Relaxed surfaces of InAl7N8 (Cm)

Miller indices refer to the conventional cell with roughly a = 10.2 Å, b = 6.4 Å, c = 7.5 Å, beta = 132.7°. A slab's termination, or an adsorbate's site, needn't be the most stable one. Unless it was free, the lattice is the bulk crystal's, which may come from another functional.

A (001) slab (14 Al, 2 In and 16 N atoms), relaxed in r2SCAN with the first 16 atoms held:
32
Lattice="5.9855 0 0 -2.655 5.3644 0 0 0 23.4868" pbc="T T F"
Al 0.847 1.353 9.93
N -0.781 2.364 9.939
Al 2.493 4.005 9.93
N 0.865 5.016 9.939
N 2.265 2.31 10.697
Al 3.87 1.313 10.828
Al -0.54 4.051 10.829
N -2.172 5.065 10.838
In 1.644 2.696 12.649
N 4.332 1.027 12.681
N -0.149 3.809 12.66
Al -2.65 5.361 12.691
Al 2.972 0.012 13.609
Al 4.638 2.696 13.609
N 1.318 0.91 13.667
N 3.099 3.78 13.667
In 5.894 0.057 7.123
N 4.181 1.12 7.207
N 0.075 3.67 7.33
Al 1.58 2.735 7.521
N 1.446 1.033 8.146
Al -1.3 2.674 8.072
N 3.046 3.61 8.146
Al 0.357 5.343 8.072
N -0.771 2.339 15.437
N 0.892 5.018 15.437
Al 0.86 1.299 15.51
Al 2.548 4.017 15.51
Al 3.721 1.406 16.03
Al -0.605 4.092 16.042
N 2.227 2.333 16.186
N -2.094 5.016 16.282

A (010) slab (28 Al, 4 In and 32 N atoms), relaxed in r2SCAN:
64
Lattice="7.4635 0 0 -0.5568 7.4655 0 0 0 27.0043" pbc="T T F"
N 4.438 3.625 7.104
N -0.258 3.932 7.224
Al 5.914 2.619 7.275
Al 5.709 4.91 7.352
Al 3.362 3.636 8.597
In 0.267 0.073 8.663
N 6.531 1.731 8.719
Al 0.502 3.211 8.744
N 5.561 6.089 8.722
N 2.08 2.277 8.896
N 2.598 5.337 8.947
Al 3.825 6.606 9.111
N 4.686 3.505 10.109
Al 5.492 1.832 10.29
Al 5.916 4.925 10.32
N 4.18 0.457 10.38
Al 2.414 1.22 10.367
N 0.169 4.176 10.381
Al 1.484 5.553 10.398
N 0.649 7.225 10.465
In 3.481 3.709 11.829
N 6.531 1.642 11.892
Al 0.375 3.056 11.912
N 5.6 6.01 11.89
Al -0.527 7.437 11.93
N 2.034 2.162 11.966
N 2.514 5.56 11.979
Al 3.87 6.865 11.984
N 0.616 7.239 13.416
N 4.178 0.439 13.54
Al 2.416 1.192 13.523
Al 5.476 1.845 13.492
N 0.168 4.172 13.465
Al 5.87 4.924 13.481
Al 1.466 5.578 13.512
N 4.626 3.506 13.588
N 6.524 1.827 15.025
Al 0.417 3.133 15.02
N 5.487 5.894 15.038
N 2.147 2.277 15.114
Al 3.484 3.704 15.074
N 2.521 5.375 15.112
Al 3.828 6.789 15.092
In -0.53 7.441 15.176
N 4.66 3.492 16.539
N 4.18 0.443 16.623
Al 5.495 1.82 16.607
N 0.17 4.19 16.625
Al 5.867 4.953 16.637
Al 2.463 1.192 16.684
Al 1.482 5.565 16.714
N 0.676 7.238 16.896
Al 0.372 2.873 17.894
N 6.608 1.604 18.057
N 5.533 6.01 18.108
N 2.107 2.357 18.283
In 3.72 3.806 18.341
N 2.521 5.464 18.286
Al 3.956 6.943 18.26
Al 6.815 7.369 18.408
Al 2.255 1.177 19.652
Al 1.904 6.352 19.729
N 3.752 0.2 19.78
N 0.428 7.357 19.901
